Relaxed structures from a DFT study of interstitial Ta in In4AsP3 (P-43m)

They can include metastable forms and reference structures, such as a clean host or a free molecule. Learned potentials proposed many of the starting structures, and made any amorphous part.

A periodic cell (As6In24P18Ta, charge +2, atomic moments summing to 0.6 μB), relaxed in r2SCAN+rVV10:
49
Lattice="-5.9341 -5.9341 5.9341 -5.9341 5.9341 5.9341 -5.9341 0 -11.8683" pbc="T T T"
In -7.393 -1.486 -10.188
P -8.892 -0.016 -8.783
In -7.394 1.493 -7.391
In -10.332 4.36 -7.302
P -8.973 -2.989 -5.905
As -5.922 -0.062 -5.875
P -8.878 2.877 -5.867
As -11.88 5.873 -5.873
In -10.375 -4.476 -4.374
In -13.358 -1.509 -4.378
In -7.493 -1.546 -4.429
In -10.401 1.457 -4.404
In -4.415 1.468 -4.407
P -8.944 -0.056 -2.97
P -11.863 -2.988 -2.937
P -5.981 -2.951 -2.914
P -14.874 -0.087 -2.912
P -2.977 -0.013 -2.911
P -11.857 2.887 -2.877
In -7.423 1.471 -1.668
In -10.381 -1.522 -1.474
In -4.423 -1.535 -1.458
In -13.476 1.487 -1.489
In -10.378 4.369 -1.448
P -8.941 -3.094 -0.085
As -11.947 -0.028 -0.022
As -5.999 0.041 0.079
P -8.755 2.796 0.125
In -7.436 -1.79 1.409
In -13.372 -1.557 1.521
In -10.565 1.487 1.527
In -4.199 1.461 1.476
In -7.409 4.575 1.517
Ta -7.5 1.453 1.93
P -9.001 -0.252 2.732
P -5.762 3.006 2.804
P -11.811 -2.966 2.96
P -5.921 -3.003 3.012
P -14.848 -0.112 2.988
In -7.383 -4.487 4.443
In -13.401 1.424 4.369
In -10.344 -1.575 4.513
In -4.505 -1.478 4.496
In -7.599 1.737 4.624
P -8.793 -2.987 5.909
As -11.823 0.037 5.902
As -6.043 0.068 5.933
P -8.988 3.087 6.173
In -10.365 1.447 7.543

A periodic cell (As6In24P18Ta, charge +2, atomic moments summing to 1.7 μB), relaxed in r2SCAN+rVV10:
49
Lattice="-5.9341 -5.9341 5.9341 -5.9341 5.9341 5.9341 -5.9341 0 -11.8683" pbc="T T T"
P -8.884 -0.043 -8.825
In -10.38 -1.524 -7.395
In -7.398 1.458 -7.393
In -10.286 4.396 -7.31
P -8.939 -3.01 -5.908
As -5.913 -0.065 -5.886
As -11.896 -0.042 -5.89
P -8.869 2.877 -5.873
As -11.877 5.874 -5.889
In -10.375 -4.471 -4.386
In -13.361 -1.547 -4.351
In -7.489 -1.536 -4.436
In -10.399 1.477 -4.398
In -13.357 4.401 -4.344
P -8.951 -0.056 -2.98
P -11.86 -3.011 -2.92
P -5.993 -2.942 -2.915
P -14.858 -0.066 -2.939
P -3.009 0.035 -2.9
P -11.881 2.904 -2.914
In -7.439 1.478 -1.684
In -7.48 -4.47 -1.528
In -4.401 -1.554 -1.494
In -10.372 -1.531 -1.477
In -13.438 1.478 -1.494
In -10.366 4.362 -1.476
P -8.919 -3.024 -0.019
As -11.919 -0.033 -0.018
As -5.991 0.03 0.027
P -8.798 2.838 0.075
In -10.371 -4.442 1.51
In -7.437 -1.703 1.519
In -13.386 -1.525 1.525
In -10.557 1.502 1.536
In -4.282 1.467 1.545
In -7.461 4.583 1.562
Ta -7.463 1.467 1.753
P -8.982 -0.097 2.897
P -5.892 3.01 2.926
P -5.912 -3.015 3.018
P -11.821 -2.944 2.953
P -14.851 -0.066 2.993
In -7.405 -4.469 4.469
In -10.388 -1.583 4.546
In -7.476 1.525 4.607
As -11.869 0.024 5.929
P -8.843 -2.993 5.959
P -8.94 2.979 6.037
In -10.367 1.453 7.503

A periodic cell (As6In24P18Ta, charge +1, atomic moments summing to 1.3 μB), relaxed in r2SCAN+rVV10:
49
Lattice="-5.9341 -5.9341 5.9341 -5.9341 5.9341 5.9341 -5.9341 0 -11.8683" pbc="T T T"
In -7.408 1.498 -7.47
P -8.897 -2.956 -5.957
P -8.897 2.91 -5.98
As -5.92 0.004 -5.934
In -10.382 -4.443 -4.511
In -13.275 -1.59 -4.472
In -10.385 1.514 -4.456
In -7.481 -1.455 -4.427
P -2.903 0.08 -3.066
P -11.792 -2.997 -2.97
P -8.922 0.051 -2.988
P -11.923 2.953 -3.014
P -14.671 -0.177 -2.887
P -6.073 -2.885 -2.817
In -4.342 -1.308 -1.615
In -10.289 -1.501 -1.523
In -13.342 1.498 -1.482
In -7.447 1.511 -1.521
In -10.424 4.377 -1.524
P -8.775 -3.056 -0.154
As -0.045 0.001 -0.066
As -11.812 0.001 0.016
As -5.933 0.001 -0.005
P -8.926 2.974 -0.002
Ta -6.25 -2.72 0.298
In -10.325 -4.364 1.435
In -13.317 -1.606 1.412
In -1.545 -1.457 1.505
In -4.413 1.52 1.496
In -7.438 4.431 1.473
In -10.498 1.667 1.552
In -7.768 -1.151 1.81
P -5.791 -3.024 2.837
P -14.946 -0.21 2.759
P -5.952 2.973 2.949
P -11.83 -2.955 2.98
P -2.96 0.043 2.958
P -9.138 0.282 3.199
In -13.615 1.285 4.181
In -7.399 -4.35 4.349
In -4.407 -1.496 4.365
In -4.439 4.387 4.438
In -10.469 -1.438 4.537
In -7.464 1.651 4.538
P -8.905 -2.942 5.895
As -5.941 0.005 5.885
As -11.957 0.171 5.991
P -9.05 3.047 6.005
In -10.142 1.318 7.621

A periodic cell (As6In24P18Ta, charge +1, atomic moments summing to 1.1 μB), relaxed in r2SCAN+rVV10:
49
Lattice="-5.9341 -5.9341 5.9341 -5.9341 5.9341 5.9341 -5.9341 0 -11.8683" pbc="T T T"
In -7.549 1.447 -7.4
P -8.962 -3.002 -5.917
P -9.005 2.935 -5.928
As -11.858 5.92 -5.879
As -6.005 0.048 -5.833
In -10.403 -4.415 -4.377
In -13.406 -1.509 -4.389
In -7.549 -1.507 -4.419
In -10.427 1.479 -4.386
In -13.379 4.405 -4.404
In -4.611 1.645 -4.274
P -11.983 -3.043 -2.946
P -9.024 -0.072 -2.926
P -14.835 -0.025 -2.907
P -11.904 2.958 -2.915
P -6.165 3.035 -2.891
P -2.764 -0.209 -2.831
In -10.526 -1.576 -1.482
In -4.528 -1.533 -1.529
In -7.578 1.449 -1.5
In -13.391 1.498 -1.456
In -10.458 4.467 -1.421
P -8.715 -2.857 -0.167
As -5.927 0.059 -0.025
P -8.973 2.944 -0.007
As -11.938 -0.039 0.064
Ta -7.859 -4.446 1.523
In -13.544 -1.5 1.498
In -7.463 -1.333 1.517
In -10.387 1.482 1.493
In -4.388 1.453 1.537
In -7.404 4.212 1.498
P -6.07 -3.103 2.851
P -11.882 2.966 2.881
P -3.013 -0.094 2.987
P -14.938 -0.013 3.006
P -8.971 0.018 3.011
P -5.896 2.872 2.984
In -13.346 1.471 4.257
In -4.516 -1.588 4.426
In -10.437 -1.541 4.407
In -4.486 4.417 4.426
In -7.468 1.502 4.452
In -7.496 -4.435 4.615
As -5.984 -0.033 5.942
P -8.907 3.012 5.9
P -8.972 -2.93 5.978
As -11.903 0.052 6.013
In -10.217 1.508 7.446

A periodic cell (As6In24P18Ta, charge +1), relaxed in r2SCAN+rVV10:
49
Lattice="-5.9341 -5.9341 5.9341 -5.9341 5.9341 5.9341 -5.9341 0 -11.8683" pbc="T T T"
In -7.566 1.439 -7.412
P -8.966 -2.998 -5.95
P -9.008 2.948 -5.945
As -5.998 0.074 -5.833
In -10.406 -4.431 -4.421
In -13.366 -1.526 -4.368
In -7.535 -1.506 -4.441
In -10.409 1.479 -4.407
In -13.326 4.444 -4.433
In -4.731 1.698 -4.181
P -11.957 -3.066 -2.945
P -2.795 -0.281 -2.877
P -14.761 -0.052 -2.877
P -9.02 -0.083 -2.944
P -11.877 2.97 -2.93
P -6.24 3.088 -2.808
In -10.529 -1.568 -1.495
In -4.537 -1.575 -1.484
In -7.605 1.414 -1.465
In -13.353 1.509 -1.45
In -10.445 4.478 -1.423
P -8.779 -2.902 -0.146
As -5.967 0.003 0.009
P -8.983 2.935 0.001
As -11.914 -0.037 0.078
In -13.56 -1.484 1.492
In -4.385 1.43 1.516
In -10.38 1.486 1.527
In -7.368 4.2 1.466
Ta -7.986 -4.463 1.577
In -7.493 -1.418 1.578
P -5.972 -3.215 2.73
P -11.902 2.956 2.906
P -3.022 -0.124 2.969
P -14.938 0.008 3
P -8.963 0.021 3.039
P -5.86 2.874 2.96
In -13.343 1.458 4.308
In -4.554 -1.615 4.388
In -7.417 1.503 4.419
In -4.506 4.457 4.425
In -7.594 -4.299 4.505
In -10.471 -1.485 4.47
As -5.996 -5.857 5.899
As -5.969 -0.052 5.929
P -8.813 3.022 5.867
P -8.989 -2.883 6.021
As -11.883 0.114 6.091
In -10.041 1.5 7.434

A periodic cell (As6In24P18Ta, charge +1, atomic moments summing to 2.2 μB), relaxed in r2SCAN+rVV10:
49
Lattice="-5.9341 -5.9341 5.9341 -5.9341 5.9341 5.9341 -5.9341 0 -11.8683" pbc="T T T"
In -7.463 -1.51 -10.327
In -7.529 1.469 -7.407
P -8.954 -3.002 -5.923
As -5.993 -0.009 -5.902
P -8.971 2.947 -5.918
As -11.882 5.909 -5.906
In -10.394 -4.444 -4.402
In -13.4 -1.524 -4.387
In -7.527 -1.512 -4.423
In -10.42 1.492 -4.411
In -4.613 1.567 -4.367
P -11.953 -3.046 -2.963
P -6.01 -2.988 -2.992
P -8.966 -0.017 -2.954
P -14.827 -0.042 -2.901
P -3.007 -0.025 -2.906
P -11.913 2.948 -2.94
P -6.073 2.983 -2.908
In -10.482 -1.524 -1.576
In -4.511 -1.599 -1.499
In -13.388 1.488 -1.458
In -7.531 1.471 -1.469
In -10.425 4.42 -1.479
P -8.95 -2.905 -0.012
As -11.903 -0.05 0.034
As -5.948 -0.002 -0.013
P -8.974 2.948 0.017
Ta -7.648 -4.395 1.524
In -13.468 -1.513 1.513
In -7.537 -1.349 1.529
In -10.422 1.493 1.514
In -4.47 1.483 1.532
In -7.474 4.324 1.522
P -6.006 -3.075 2.892
P -14.9 -0.022 2.996
P -8.974 0.049 3.031
P -3.027 -0.039 2.974
P -5.96 2.933 2.991
In -10.386 -1.568 4.394
In -4.476 -1.549 4.429
In -13.397 1.467 4.382
In -4.47 4.405 4.433
In -7.456 1.506 4.47
In -7.532 -4.441 4.596
As -5.977 -0.042 5.948
P -8.9 2.986 5.937
P -8.972 -2.945 5.996
As -11.847 -0.03 5.97
In -10.234 1.465 7.449

A periodic cell (As6In24P18Ta, atomic moments summing to 0.6 μB), relaxed in r2SCAN+rVV10:
49
Lattice="-5.9341 -5.9341 5.9341 -5.9341 5.9341 5.9341 -5.9341 0 -11.8683" pbc="T T T"
In -7.367 1.686 -7.542
As -6.042 0.038 -5.996
P -8.856 3.073 -5.952
As -11.817 0.217 -5.87
P -9.103 -2.986 -5.832
In -7.531 -1.503 -4.459
In -10.284 1.645 -4.367
In -10.132 -4.654 -4.204
P -3.298 -0.42 -3.319
P -11.698 -2.937 -3.143
P -6.045 -3.016 -2.995
P -8.875 0.047 -2.977
P -11.913 3.044 -2.96
P -14.922 0.161 -2.845
In -4.575 -1.611 -1.468
In -10.317 -1.477 -1.541
In -7.384 1.475 -1.521
In -7.426 -4.459 -1.437
In -16.362 -1.376 -1.416
In -13.426 1.633 -1.419
In -10.407 4.379 -1.406
P -8.868 -2.933 0.032
As -11.847 0.039 -0.032
P -8.885 2.877 -0.033
As -5.904 0.02 0.069
In -10.419 -4.427 1.419
In -1.433 -1.373 1.42
In -4.306 1.661 1.385
In -7.359 4.326 1.388
In -13.233 -1.537 1.515
In -10.36 1.513 1.534
In -7.402 -1.508 1.632
P -2.853 0.182 2.853
P -11.756 -2.973 3.021
P -8.872 0.066 2.998
P -5.858 3.011 2.967
P -14.694 -0.218 3.136
P -6.169 -3.075 3.285
In -7.902 -4.808 3.979
In -4.342 -1.142 4.288
In -7.441 1.603 4.44
In -10.202 -1.509 4.487
P -8.579 -3.091 5.727
As -6.009 -5.611 5.849
Ta -5.922 -2.697 5.911
As -11.765 0.024 5.981
P -8.93 3.027 5.996
In -7.563 -1.184 7.537
In -10.471 1.667 7.595

A periodic cell (As6In24P18Ta, atomic moments summing to 0.6 μB), relaxed in r2SCAN+rVV10:
49
Lattice="-5.9341 -5.9341 5.9341 -5.9341 5.9341 5.9341 -5.9341 0 -11.8683" pbc="T T T"
P -8.789 -0.129 -8.77
In -7.462 1.503 -7.324
P -8.845 -2.873 -5.968
As -5.885 -0.009 -5.925
P -8.95 2.971 -5.906
As -11.855 -5.827 -5.778
As -12.022 -0.105 -5.777
In -10.373 1.421 -4.468
In -10.03 -4.458 -4.401
In -7.396 -1.491 -4.404
In -13.387 4.304 -4.393
In -13.649 -1.505 -4.113
P -11.871 -3.23 -3.163
P -8.947 -0.079 -2.983
P -3.023 -0.06 -2.983
P -11.802 2.919 -2.996
P -5.98 2.853 -2.985
P -5.923 -2.971 -2.928
P -14.972 0.145 -2.785
In -10.457 -1.628 -1.589
In -7.51 1.418 -1.505
In -13.332 1.578 -1.472
In -10.362 4.418 -1.538
In -4.481 -1.456 -1.427
P -8.916 -3.004 -0.029
As -11.876 -0.045 -0.037
P -8.956 2.914 -0.035
As -5.974 0.058 0.096
Ta -1.966 1.588 1.434
In -10.333 -4.437 1.506
In -13.332 -1.574 1.496
In -7.524 -1.503 1.494
In -10.399 1.485 1.507
In -7.56 4.384 1.48
In -4.627 1.715 1.671
P -5.941 -2.949 2.897
P -14.685 -0.099 3.033
P -8.985 -0.034 2.972
P -6.182 3.021 3.118
In -7.358 -4.541 4.234
In -10.455 -1.582 4.383
In -4.57 -1.499 4.481
In -7.544 1.389 4.522
In -13.303 1.471 4.491
In -4.536 4.42 4.488
P -8.625 -2.847 5.614
P -8.947 2.96 5.941
As -11.85 -0.081 6.003
In -10.375 1.526 7.443

A periodic cell (As6In24P18Ta, charge -1), relaxed in r2SCAN+rVV10:
49
Lattice="-5.9341 -5.9341 5.9341 -5.9341 5.9341 5.9341 -5.9341 0 -11.8683" pbc="T T T"
As -6.135 0.203 -11.62
In -7.119 1.141 -7.614
In -10.31 -1.449 -7.376
P -9.211 2.495 -7.176
P -8.85 -2.973 -5.92
As -5.835 -0.067 -5.758
As -11.622 0.16 -5.822
In -9.91 1.86 -4.482
In -10.277 -4.352 -4.321
In -7.44 -1.564 -4.328
P -14.578 -0.028 -3.025
P -11.767 2.951 -2.966
P -11.831 -2.813 -2.87
P -8.82 0.03 -2.929
P -3.048 0.021 -2.888
P -5.914 -2.97 -2.844
In -13.216 1.587 -1.465
In -10.333 4.435 -1.464
In -7.451 -4.412 -1.402
Ta -13.559 -1.634 -1.356
In -10.225 -1.333 -1.378
In -7.313 1.469 -1.423
In -4.438 -1.487 -1.333
In -16.329 -1.063 -1.19
P -8.904 2.908 0.021
P -8.893 -2.933 0.096
As -11.946 -0.07 0.164
As -5.814 0.105 0.231
In -13.934 -1.878 1.458
In -10.403 -4.306 1.649
In -7.403 -1.474 1.57
In -10.328 1.522 1.617
In -7.566 4.412 1.576
In -4.349 1.743 1.882
P -2.898 -0.137 2.884
P -11.965 -2.855 3.004
P -5.957 -2.934 3.102
P -14.81 0.031 3.051
P -8.864 0.003 3.055
P -5.997 3.231 3.163
In -7.557 -4.377 4.473
In -10.442 -1.44 4.476
In -7.339 1.498 4.489
P -8.991 -2.921 5.982
P -8.95 2.814 5.984
As -11.932 0 6.064
In -7.345 -1.446 7.187
In -7.451 4.221 7.436
In -10.43 1.462 7.62

A periodic cell (As6In24P18Ta, atomic moments summing to 0.6 μB), relaxed in r2SCAN+rVV10:
49
Lattice="-5.9341 -5.9341 5.9341 -5.9341 5.9341 5.9341 -5.9341 0 -11.8683" pbc="T T T"
In -7.392 -1.511 -10.179
P -8.883 -0.033 -8.775
In -7.39 1.475 -7.378
In -10.318 4.354 -7.311
P -8.973 -3.021 -5.945
As -5.876 -0.079 -5.91
P -8.849 2.895 -5.852
As -11.887 5.868 -5.872
In -7.484 -1.572 -4.496
In -10.455 1.463 -4.467
In -10.368 -4.479 -4.362
In -13.353 -1.543 -4.37
P -8.999 -0.108 -3.112
P -11.85 -2.989 -2.905
P -5.991 -2.911 -2.91
P -14.846 -0.093 -2.908
P -3.041 0.043 -2.886
P -11.827 2.909 -2.886
In -7.439 1.457 -1.905
In -10.356 -1.486 -1.458
In -13.427 1.48 -1.515
In -4.475 -1.478 -1.403
In -10.235 4.257 -1.363
P -8.871 -3.04 -0.089
As -11.859 0.069 0.014
As -6.095 0.125 -0.013
P -8.609 2.636 0.032
In -10.333 -4.413 1.469
In -7.394 -1.714 1.467
In -13.339 -1.474 1.49
In -4.287 1.406 1.513
In -10.422 1.594 1.612
In -7.564 4.454 1.625
Ta -7.434 1.459 1.985
P -9.009 -0.263 2.785
P -5.732 3.051 2.82
P -11.771 -2.905 2.881
P -5.924 -3.035 3.029
P -14.845 -0.096 2.997
In -13.361 1.42 4.38
In -7.42 -4.473 4.47
In -10.353 -1.566 4.545
In -4.522 -1.477 4.493
In -7.733 1.748 4.619
As -6.107 0.057 5.906
P -8.84 -3.02 5.964
As -11.925 -0.054 5.981
P -9.058 3.091 6.227
In -10.412 1.381 7.551

A periodic cell (As12In48P36Ta, charge +3, atomic moments summing to 1.1 μB), relaxed in r2SCAN+rVV10:
97
Lattice="5.9341 11.8683 5.9341 5.9341 5.9341 -11.8683 -5.9341 11.8683 -5.9341" pbc="T T T"
In 1.309 19.297 -16.226
In 4.44 25.31 -13.352
In 1.465 16.177 -13.333
In 4.362 19.295 -13.174
P 2.958 8.92 -11.863
As 0.007 11.89 -11.881
P 3.022 14.823 -11.864
As 0.043 17.823 -11.899
As 5.907 23.725 -11.893
As 5.96 11.858 -11.833
P 2.932 20.831 -11.82
In 4.386 10.388 -10.36
In 1.519 13.373 -10.38
In 7.429 13.438 -10.366
In -1.5 16.324 -10.402
In 4.422 16.318 -10.337
In 1.499 19.319 -10.333
In 7.449 19.329 -10.322
In 4.438 22.258 -10.32
P 2.961 5.957 -8.897
P 5.893 8.967 -8.856
P 2.937 11.884 -8.865
P 8.861 11.955 -8.851
P 0.042 14.891 -8.943
P 5.929 14.863 -8.896
P 2.97 17.826 -8.895
P 8.898 17.806 -8.892
P 5.934 20.782 -8.891
P 2.966 23.758 -8.894
P 5.931 26.693 -8.949
In -1.442 13.356 -7.633
In 1.557 10.233 -7.496
In 4.448 13.383 -7.451
In 4.414 7.439 -7.432
In 7.436 10.399 -7.424
In 1.521 16.319 -7.443
In 7.44 16.311 -7.43
In 4.432 19.325 -7.433
In 10.33 19.331 -7.442
In 1.519 22.245 -7.44
In 7.44 22.241 -7.443
In 4.426 25.257 -7.445
P 3.009 14.883 -5.96
As 0.046 17.883 -5.974
P 2.979 2.988 -5.947
P 2.98 8.891 -5.887
As 0.007 11.879 -5.936
As 5.937 11.9 -5.925
P -2.87 14.819 -5.862
P 8.896 14.86 -5.921
As 5.934 17.818 -5.938
P 2.975 20.785 -5.939
In 1.699 13.35 -4.482
In 4.438 22.245 -4.461
In 1.509 7.407 -4.42
In -1.532 10.211 -4.402
In 4.458 10.377 -4.429
Ta -1.496 13.417 -4.435
In 7.452 13.395 -4.419
In 4.461 16.319 -4.415
In 10.339 16.318 -4.419
In -1.504 16.58 -4.412
In 7.441 19.314 -4.439
In 1.527 19.363 -4.41
P -0.066 14.816 -3.054
P 5.939 8.923 -2.963
P -2.948 11.918 -2.981
P 5.944 14.849 -2.967
P 2.946 17.789 -2.985
P 0.006 20.802 -2.963
P 5.896 20.755 -2.983
P 2.954 23.737 -2.999
P 2.997 5.926 -2.949
P 0.03 8.884 -2.942
P 3 11.865 -2.941
In 1.457 4.445 -1.559
In -1.487 7.402 -1.508
In 4.413 7.495 -1.515
In 1.511 10.38 -1.508
In 4.468 13.392 -1.499
In 7.446 16.307 -1.513
In 4.422 19.277 -1.512
In 1.516 22.252 -1.511
In 1.562 16.314 -1.447
P 2.968 8.935 0.004
As 0.031 11.867 0.03
As 5.943 11.868 -0.001
P 2.98 14.807 0.011
As 5.934 17.797 0
P 2.946 20.753 -0.028
In 4.431 10.39 1.513
In 7.445 13.396 1.469
In 4.43 16.298 1.507
In 1.505 19.273 1.49
P 5.93 14.808 2.957
P 2.973 17.799 2.962
As 5.911 11.867 5.908

A periodic cell (As12In48P36Ta, charge +1), relaxed in r2SCAN+rVV10:
97
Lattice="5.9341 11.8683 5.9341 5.9341 5.9341 -11.8683 -5.9341 11.8683 -5.9341" pbc="T T T"
In 1.521 19.333 -16.28
P 2.958 11.881 -14.814
P 0.013 14.834 -14.827
P 2.955 17.796 -14.827
In 4.427 13.371 -13.368
In 1.511 16.281 -13.367
In 4.327 19.296 -13.309
P 2.994 8.896 -11.871
P 2.988 14.842 -11.861
As 0.005 17.785 -11.867
As 5.935 23.765 -11.856
As 0.043 11.859 -11.839
P 2.927 20.779 -11.806
In 4.451 10.352 -10.375
In 1.546 13.376 -10.352
In -1.533 16.279 -10.398
In 4.457 16.293 -10.369
In 4.499 22.181 -10.361
In 1.553 19.229 -10.339
In 7.458 19.282 -10.338
P 6.036 14.87 -8.963
P 0.035 8.941 -8.859
P 5.92 8.891 -8.877
P -2.958 11.866 -8.905
P 3.004 11.856 -8.901
P 8.856 11.911 -8.874
P -0.026 14.805 -8.931
P 2.999 17.746 -8.869
P 0.101 20.687 -8.874
P 5.964 20.727 -8.881
P 3.095 23.661 -8.852
In 4.577 13.345 -7.597
In 4.41 7.366 -7.471
In 1.442 16.276 -7.47
In 1.528 10.423 -7.38
In 7.425 10.359 -7.418
In -1.513 13.363 -7.43
In 7.465 16.316 -7.425
In 4.424 19.304 -7.427
In 7.453 22.217 -7.432
In 1.504 22.263 -7.435
In 4.484 25.233 -7.41
P 3.176 14.899 -6.115
P 2.976 8.851 -5.975
P 9.041 14.89 -6.027
P -2.97 8.917 -5.926
As -5.898 11.899 -5.935
As 0.02 11.939 -5.864
P -2.977 14.84 -5.947
As 0.006 17.788 -5.907
As 5.966 17.833 -5.91
P 2.985 20.796 -5.941
As 5.986 11.956 -5.82
In 1.52 7.396 -4.458
In 4.56 10.142 -4.486
In 7.802 13.359 -4.462
In 1.538 19.331 -4.454
In -1.513 10.381 -4.434
Ta 3.934 13.364 -4.374
In 10.422 16.316 -4.436
In -1.614 16.358 -4.44
In 4.434 16.401 -4.377
In 7.464 19.347 -4.404
In 4.45 22.231 -4.412
In 1.254 13.566 -4.199
P 5.955 14.594 -3.224
P 2.976 5.918 -2.977
P -0.017 8.858 -3.019
P 8.864 17.736 -2.997
P 0.038 20.796 -3.023
P 3.18 11.6 -2.913
P 2.961 17.848 -2.932
P -0.228 14.982 -2.821
In 7.365 16.211 -1.573
In -1.434 19.317 -1.576
In 1.499 4.426 -1.52
In 4.448 7.416 -1.524
In 1.446 10.292 -1.522
In 1.494 16.325 -1.493
In 4.441 19.352 -1.489
In 1.514 22.237 -1.513
In 4.329 13.498 -1.445
As 0.015 5.94 -0.004
P 3.003 8.906 -0.044
As 0.014 11.882 -0.023
As 5.914 11.936 -0.041
P 8.873 14.808 -0.046
As 5.923 17.763 -0.039
P 2.921 14.908 0.074
In 1.555 7.459 1.452
In 4.447 10.385 1.465
In 7.445 13.365 1.507
In 1.516 19.319 1.516
In 4.432 16.328 1.551
P 2.996 11.858 2.964
P 5.941 14.835 2.958
In 4.445 13.374 4.42

A periodic cell (As12In48P36Ta, charge +5), relaxed in r2SCAN+rVV10:
97
Lattice="5.9341 11.8683 5.9341 5.9341 5.9341 -11.8683 -5.9341 11.8683 -5.9341" pbc="T T T"
In 1.226 19.33 -16.288
In 4.418 13.319 -13.378
In 4.434 25.311 -13.363
In 1.392 16.157 -13.277
In 4.419 19.32 -13.1
P 3.016 14.832 -11.875
As 0.025 17.852 -11.886
As 5.879 23.724 -11.885
As 5.952 11.87 -11.82
As 5.976 17.76 -11.819
P 2.918 20.822 -11.813
In 4.382 10.372 -10.377
In 1.506 13.367 -10.405
In 7.439 13.441 -10.361
In -1.505 16.309 -10.42
In 7.429 25.191 -10.364
In 4.414 16.297 -10.319
In 1.502 19.31 -10.31
In 7.441 19.324 -10.314
In 4.432 22.237 -10.306
P 0.043 14.888 -8.953
P 5.931 26.698 -8.956
P 2.949 5.952 -8.901
P 2.962 11.913 -8.896
P 5.937 14.856 -8.89
P 2.969 17.81 -8.889
P 8.899 17.807 -8.895
P 5.927 20.767 -8.888
P 2.967 23.754 -8.902
P 5.878 8.968 -8.845
P 8.856 11.935 -8.85
In -1.497 13.378 -7.703
In 1.624 10.233 -7.574
In 4.422 25.249 -7.453
In 4.386 7.434 -7.439
In 7.431 10.393 -7.418
In 4.47 13.375 -7.445
In 1.521 16.309 -7.445
In 7.443 16.317 -7.431
In 4.426 19.315 -7.43
In 10.316 19.331 -7.441
In 1.521 22.248 -7.444
In 7.43 22.227 -7.445
P 2.979 2.983 -5.959
P 3.01 14.874 -5.968
As 11.82 17.768 -5.977
As 0.042 17.858 -5.973
As 5.936 23.751 -5.96
P 2.962 8.91 -5.896
As -0.049 11.912 -5.891
As 5.94 11.887 -5.92
P 8.888 14.85 -5.931
As 5.933 17.817 -5.94
P 2.965 20.776 -5.948
P 8.881 20.782 -5.93
P -2.877 14.75 -5.838
In 4.436 22.234 -4.484
In 1.505 7.4 -4.448
In -1.503 10.094 -4.442
In 4.472 10.359 -4.433
Ta -1.494 13.356 -4.446
In 1.759 13.368 -4.433
In 7.455 13.385 -4.424
In 4.48 16.302 -4.425
In 10.313 16.304 -4.417
In -1.515 16.573 -4.415
In 7.433 19.31 -4.439
In 1.515 19.365 -4.419
P -2.882 11.961 -3.059
P -0.102 14.742 -3.058
P 3.021 5.944 -2.975
P 5.941 8.914 -2.954
P 5.948 14.836 -2.974
P 2.969 17.8 -3.018
P -0.003 20.793 -2.973
P 5.896 20.776 -2.978
P 2.936 23.712 -3.022
P 0.039 8.85 -2.927
P 3.015 11.834 -2.931
In 1.376 4.561 -1.661
In 4.419 7.496 -1.502
In 1.519 10.358 -1.503
In 4.481 13.386 -1.505
In 7.443 16.295 -1.523
In 4.444 19.27 -1.523
In 1.505 22.235 -1.525
In 1.66 16.432 -1.368
P 2.974 8.928 0.011
As 5.942 11.863 -0.005
P 2.974 14.787 0.001
As 5.931 17.778 -0.006
P 2.924 20.716 -0.049
In 7.444 13.396 1.449
In 4.43 10.396 1.513
In 4.425 16.286 1.501
P 5.932 14.795 2.956
P 2.964 17.778 2.958

A periodic cell (As12In48P36Ta, atomic moments summing to 0.6 μB), relaxed in r2SCAN+rVV10:
97
Lattice="5.9341 11.8683 5.9341 5.9341 5.9341 -11.8683 -5.9341 11.8683 -5.9341" pbc="T T T"
In 1.439 19.347 -16.27
P 0.076 14.861 -14.838
In 1.595 16.345 -13.394
In 4.461 25.363 -13.29
In 4.18 19.691 -13.241
P 3.018 8.918 -11.869
As 0.04 11.878 -11.866
P 3.045 14.858 -11.901
As 0.059 17.841 -11.882
As 5.787 17.976 -11.934
P -2.927 14.873 -11.849
P 2.814 20.951 -11.59
In 1.583 13.401 -10.403
In 7.408 13.518 -10.381
In -1.448 16.325 -10.366
In 4.412 16.391 -10.37
In 4.441 10.385 -10.344
In 1.467 19.294 -10.23
In 4.458 22.316 -10.235
P 0.083 14.853 -8.954
P 3.005 5.966 -8.87
P 0.051 8.918 -8.899
P 5.946 8.96 -8.852
P 2.989 11.895 -8.894
P 5.941 14.955 -8.926
P 5.96 20.778 -8.873
P 2.921 17.772 -8.829
P -0.002 20.756 -8.796
P 2.984 23.82 -8.827
P 8.749 12.144 -8.725
In -1.45 13.28 -7.693
In 4.501 13.42 -7.521
In 4.437 19.291 -7.454
In 4.441 7.483 -7.415
In 1.521 10.397 -7.41
In 7.411 10.447 -7.358
In 7.477 16.339 -7.422
In 7.481 22.24 -7.434
In 1.538 22.252 -7.411
In 4.488 25.306 -7.409
In 1.412 16.314 -7.329
P -2.822 14.629 -6.077
P 3.074 14.875 -6.041
P 2.962 20.717 -5.952
As 0.038 5.951 -5.921
P 2.984 8.923 -5.901
As -5.921 11.879 -5.943
As -0.026 11.934 -5.879
As 5.878 11.93 -5.879
P 8.911 14.904 -5.861
As 5.972 17.841 -5.918
As -0.156 17.741 -5.775
In -1.468 10.131 -4.54
In 1.85 13.291 -4.53
In 4.47 22.154 -4.502
In 1.578 7.411 -4.396
In 4.489 10.309 -4.38
In 7.451 13.399 -4.402
In 4.469 16.296 -4.45
In 10.403 16.334 -4.381
In 1.474 19.28 -4.433
In 7.5 19.334 -4.42
Ta -1.585 13.727 -4.071
In -1.753 16.427 -4.054
P -2.853 11.728 -3.181
P 0.414 14.73 -3.12
P 2.98 23.634 -3.085
P -2.927 5.933 -2.971
P 0.07 8.871 -2.963
P 2.993 17.786 -3.01
P 0.009 20.797 -2.97
P 0.08 2.981 -2.929
P 3.039 5.925 -2.927
P 3.065 11.796 -2.923
P 5.953 14.862 -2.946
In 4.481 19.256 -1.584
In -1.448 7.423 -1.517
In 1.41 10.486 -1.496
In 4.456 13.391 -1.494
In 1.581 16.291 -1.498
In 7.472 16.316 -1.493
In 1.533 22.243 -1.52
In 1.601 4.417 -1.439
In 4.41 7.462 -1.403
P 2.962 20.663 -0.121
As 0.058 5.936 0.035
P 2.922 9.007 -0.02
As 5.955 11.889 0.017
P 3.014 14.84 0.038
As -0.005 17.777 -0.018
In 4.427 10.389 1.512
In 1.482 13.38 1.48
In 7.477 13.391 1.5
In 4.494 16.292 1.53
In 1.529 19.28 1.485
P 2.971 11.906 2.956
In 4.455 13.391 4.408
